Relaxed point defects in Ta3N5 (Cmcm)

Each is one defect in a periodic cell, named by the atoms that it adds and removes. Nearby atoms may have rearranged, and its site needn't be the most stable one. Unless it was free, the lattice is the bulk crystal's, which may come from another functional.

One interstitial S atom (N50STa30, charge +1, atomic moments summing to 0.7 μB), loosely relaxed in r2SCAN:
81
Lattice="0 -10.2603 0 0 0 10.2961 -9.6818 -5.1302 0" pbc="T T T"
Ta -7.753 -11.621 0.612
Ta -3.895 -11.61 0.612
Ta -5.783 -6.468 0.604
Ta -1.932 -6.474 0.623
Ta -0.032 -1.348 0.624
N -7.744 -7.054 0.728
N -3.869 -7.082 0.749
N -1.968 -1.95 0.736
N -5.828 -12.215 0.771
N -0.004 -7.071 0.779
N -3.899 -9.76 1.223
N -0.027 -9.754 1.211
N -7.73 -9.74 1.209
N -5.812 -4.628 1.217
N -1.93 -4.621 1.232
Ta -7.733 -8.14 2.47
N -0.039 -2.258 2.519
N -7.764 -12.687 2.597
Ta -0.033 -8.254 2.583
Ta -3.888 -8.232 2.565
N -1.956 -7.56 2.575
N -5.801 -7.488 2.55
Ta -5.828 -3.113 2.568
Ta -1.97 -3.071 2.553
N -3.884 -2.425 2.566
S -8.995 -9.886 3.663
N -7.281 -9.796 3.857
N -3.883 -9.775 3.922
N -0.004 -9.797 3.914
N -5.832 -4.659 3.92
N -1.908 -4.656 3.925
N -5.795 -12.271 4.397
N -7.771 -7.174 4.387
N -0.058 -7.219 4.431
N -3.899 -7.104 4.394
N -1.95 -1.986 4.39
Ta -3.875 -11.624 4.531
Ta -5.834 -6.509 4.523
Ta -0.015 -1.366 4.512
Ta -7.734 -11.755 4.593
Ta -1.972 -6.529 4.55
Ta -3.896 -8.898 5.767
Ta -0.04 -8.898 5.774
Ta -5.801 -3.776 5.765
Ta -1.964 -3.766 5.779
N -7.747 -13.407 5.894
Ta -7.761 -8.845 5.878
N -5.814 -8.286 5.929
N -1.963 -8.308 5.936
N -3.88 -3.171 5.926
N -0.028 -3.16 5.942
N -7.801 -10.737 6.355
N -3.897 -10.747 6.368
N -5.836 -5.618 6.368
N -1.968 -5.619 6.375
N -0.014 -0.496 6.362
N -5.828 -12.948 7.72
Ta -7.753 -12.259 7.738
Ta -3.887 -12.264 7.731
N -7.752 -7.839 7.703
N -3.877 -7.81 7.729
N -0.002 -7.822 7.711
Ta -5.78 -7.129 7.726
Ta -1.933 -7.138 7.735
N -1.951 -2.677 7.732
Ta -0.03 -1.983 7.735
N -0.012 -0.449 9.046
N -7.752 -10.725 9.068
N -3.894 -10.727 9.068
N -5.8 -5.586 9.054
N -1.933 -5.597 9.076
N -7.758 -13.39 9.545
N -5.817 -8.272 9.53
N -1.942 -8.273 9.54
N -3.888 -3.15 9.536
N -0.005 -3.135 9.54
Ta -7.755 -8.87 9.658
Ta -3.883 -8.873 9.677
Ta -0.016 -8.874 9.678
Ta -5.821 -3.74 9.666
Ta -1.951 -3.742 9.67

One interstitial S atom (N50STa30, charge +3, atomic moments summing to 0.7 μB), loosely relaxed in r2SCAN:
81
Lattice="0 -10.2603 0 0 0 10.2961 -9.6818 -5.1302 0" pbc="T T T"
Ta -5.775 -6.683 0.514
Ta -0.026 -1.554 0.516
Ta -7.742 -11.657 0.623
Ta -3.889 -11.656 0.635
Ta -1.911 -6.528 0.629
N -7.742 -7.192 0.709
N -9.674 -12.34 0.76
N -5.815 -12.332 0.758
N -3.852 -7.104 0.781
N -1.954 -1.971 0.774
N -9.123 -14.959 1.195
N -7.746 -9.803 1.216
N -3.895 -9.797 1.227
N -6.353 -4.69 1.191
N -1.916 -4.668 1.225
S -7.738 -4.964 2.024
N -7.746 -12.517 2.606
Ta -7.753 -8.268 2.575
Ta -3.884 -8.261 2.593
N -9.68 -7.566 2.56
N -5.812 -7.561 2.564
N -1.933 -7.58 2.591
Ta -1.937 -3.133 2.594
N -3.875 -2.454 2.583
Ta -5.8 -13.275 2.682
Ta -0.016 -8.149 2.681
N -7.74 -9.751 3.94
N -3.851 -9.783 3.936
N -0.073 -9.762 3.898
N -1.949 -4.653 3.935
N -5.726 -4.629 3.9
N -5.801 -12.203 4.403
N -7.747 -7.086 4.388
N -3.878 -7.11 4.386
N -0.006 -7.075 4.401
N -1.931 -1.982 4.386
Ta -7.743 -11.58 4.549
Ta -5.804 -6.508 4.52
Ta -0.002 -1.378 4.522
Ta -3.836 -11.619 4.556
Ta -1.968 -6.491 4.551
Ta -7.743 -8.858 5.788
Ta -3.864 -8.894 5.778
Ta -0.001 -8.889 5.769
Ta -5.803 -3.76 5.771
Ta -1.941 -3.766 5.78
N -7.742 -13.408 5.899
N -5.798 -8.268 5.906
N -1.93 -8.293 5.917
N -3.871 -3.163 5.919
N -0.004 -3.139 5.908
N -7.75 -10.713 6.388
N -3.861 -10.747 6.385
N -9.649 -5.605 6.362
N -5.844 -5.605 6.362
N -1.947 -5.619 6.387
N -9.68 -12.999 7.733
N -5.802 -12.992 7.731
Ta -7.734 -12.269 7.699
Ta -3.831 -12.284 7.723
N -7.741 -7.796 7.733
N -3.869 -7.84 7.733
Ta -1.957 -7.154 7.72
Ta -9.68 -7.124 7.686
Ta -5.787 -7.122 7.688
N -1.929 -2.711 7.733
N -7.742 -10.761 9.062
N -3.877 -10.772 9.08
N -5.662 -5.62 9.101
N -1.919 -5.643 9.08
N -0.146 -0.491 9.104
N -7.743 -13.403 9.477
N -5.795 -8.292 9.543
N -0.008 -3.165 9.543
Ta -9.662 -13.994 9.57
N -1.925 -8.32 9.554
Ta -5.833 -3.734 9.574
N -3.881 -3.192 9.551
Ta -7.749 -8.934 9.662
Ta -3.839 -8.939 9.677
Ta -1.974 -3.809 9.677

One interstitial S atom (N100STa60), loosely relaxed in r2SCAN:
161
Lattice="5.8091 -5.1302 10.2961 5.8091 -5.1302 -10.2961 13.5545 5.1302 0" pbc="T T T"
Ta 15.487 -1.37 -9.68
N 13.551 -1.974 -9.534
N 5.803 -4.656 -9.064
Ta 9.694 -3.133 -7.72
Ta 13.554 -3.119 -7.724
N 11.622 -2.44 -7.724
N 15.487 -2.43 -7.723
N 5.801 -4.69 -6.379
N 9.693 -4.672 -6.37
N 13.559 -4.655 -6.372
N 15.482 0.48 -6.371
N 5.767 -2.115 -5.852
N 9.726 -2.037 -5.888
N 13.557 -1.979 -5.909
N 17.425 -1.969 -5.907
N 21.305 -1.987 -5.904
Ta 9.683 -6.517 -5.761
Ta 11.633 -1.371 -5.762
Ta 15.493 -1.372 -5.768
Ta 19.364 -1.39 -5.756
Ta 7.789 -1.484 -5.744
Ta 5.793 -3.777 -4.519
Ta 9.715 -3.784 -4.52
Ta 13.566 -3.77 -4.529
Ta 17.433 -3.767 -4.522
Ta 15.474 1.359 -4.525
N 3.855 -3.188 -4.36
N 7.761 -3.169 -4.405
N 11.636 -3.177 -4.37
N 15.494 -3.161 -4.383
N 19.37 -3.19 -4.378
N 13.543 1.969 -4.382
N 9.696 -5.636 -3.915
N 13.562 -5.621 -3.919
N 7.693 -0.501 -3.93
N 11.613 -0.487 -3.93
N 15.478 -0.488 -3.925
N 19.374 -0.515 -3.919
N 11.621 -7.848 -2.566
Ta 9.691 -7.164 -2.565
Ta 13.552 -7.155 -2.568
N 5.814 -2.721 -2.576
N 9.684 -2.707 -2.576
N 13.562 -2.696 -2.573
N 17.436 -2.698 -2.571
N 21.311 -2.714 -2.57
Ta 3.874 -2.028 -2.564
Ta 7.745 -2.018 -2.571
Ta 11.622 -2.015 -2.57
Ta 15.503 -2.018 -2.576
Ta 19.377 -2.033 -2.574
N 11.613 2.434 -2.574
N 15.487 2.434 -2.569
Ta 13.551 3.111 -2.572
N 9.692 -5.62 -1.218
N 13.544 -5.618 -1.227
N 17.431 -5.608 -1.211
N 21.296 -5.617 -1.226
N 3.873 -0.486 -1.219
N 7.742 -0.487 -1.231
N 11.614 -0.465 -1.248
N 15.51 -0.471 -1.24
N 19.376 -0.492 -1.223
N 3.877 -3.164 -0.759
N 7.746 -3.17 -0.765
N 11.622 -3.153 -0.761
N 15.499 -3.153 -0.766
N 19.373 -3.167 -0.754
N 9.671 1.969 -0.761
N 13.552 1.97 -0.758
N 9.688 -8.291 -0.743
N 13.551 -8.285 -0.739
Ta 11.619 -8.9 -0.603
Ta 5.815 -3.773 -0.62
Ta 9.688 -3.765 -0.624
Ta 13.562 -3.759 -0.646
Ta 17.435 -3.757 -0.616
Ta 21.306 -3.768 -0.617
Ta 7.741 1.365 -0.619
Ta 11.612 1.375 -0.629
Ta 15.491 1.375 -0.623
Ta 9.693 -6.495 0.63
Ta 13.558 -6.496 0.612
Ta 17.425 -6.493 0.627
Ta 3.871 -1.378 0.621
Ta 7.734 -1.372 0.612
Ta 11.601 -1.354 0.617
Ta 15.524 -1.354 0.602
Ta 19.379 -1.37 0.618
Ta 13.552 3.755 0.621
N 9.668 -1.968 0.736
N 13.566 -1.944 0.74
N 11.627 -7.091 0.789
N 15.489 -7.103 0.775
N 5.807 -1.98 0.76
N 17.444 -1.969 0.751
N 21.309 -1.969 0.769
N 11.615 3.168 0.76
N 15.491 3.159 0.764
N 5.815 -4.652 1.229
N 21.295 -4.651 1.229
N 9.698 -4.638 1.232
N 13.601 -4.625 1.195
N 17.422 -4.643 1.233
N 3.875 0.472 1.232
N 7.739 0.476 1.222
N 11.6 0.498 1.216
N 15.502 0.487 1.22
Ta 13.594 -3.049 2.483
N 15.518 -2.362 2.549
N 11.59 -2.274 2.525
Ta 11.604 -8.266 2.597
N 9.678 -7.57 2.581
N 13.557 -7.576 2.605
Ta 5.804 -3.12 2.574
Ta 9.677 -3.082 2.556
Ta 17.43 -3.109 2.574
Ta 21.297 -3.118 2.574
N 3.873 -2.444 2.576
N 7.747 -2.43 2.57
N 19.362 -2.432 2.58
Ta 11.612 2.021 2.572
Ta 15.486 2.009 2.578
N 13.553 2.685 2.572
S 12.343 -4.738 3.731
N 5.81 -4.656 3.925
N 9.714 -4.657 3.93
N 14.135 -4.687 3.886
N 17.426 -4.651 3.922
N 11.615 0.489 3.925
N 15.477 0.468 3.922
N 5.813 -1.981 4.387
N 9.677 -1.978 4.388
N 13.534 -2.02 4.367
N 17.419 -1.973 4.394
N 21.295 -1.977 4.395
Ta 7.744 -1.375 4.535
Ta 11.604 -1.36 4.528
Ta 15.477 -1.387 4.534
Ta 19.355 -1.376 4.536
Ta 9.668 -6.532 4.553
Ta 5.809 -3.769 5.767
Ta 9.677 -3.764 5.785
Ta 13.511 -3.779 5.752
Ta 17.406 -3.762 5.764
Ta 15.493 1.35 5.765
N 3.877 -3.179 5.915
N 7.746 -3.164 5.914
N 15.482 -3.159 5.919
N 11.571 -3.098 5.977
N 9.684 -5.625 6.382
N 11.616 -0.473 6.385
N 15.48 -0.497 6.375
N 19.365 -0.487 6.376
N 9.666 -2.705 7.75
N 13.547 -2.745 7.698
Ta 11.609 -2.022 7.74
Ta 15.484 -2.035 7.717
N 19.369 -0.483 9.073
N 11.614 -3.162 9.545
Ta 9.678 -3.766 9.686
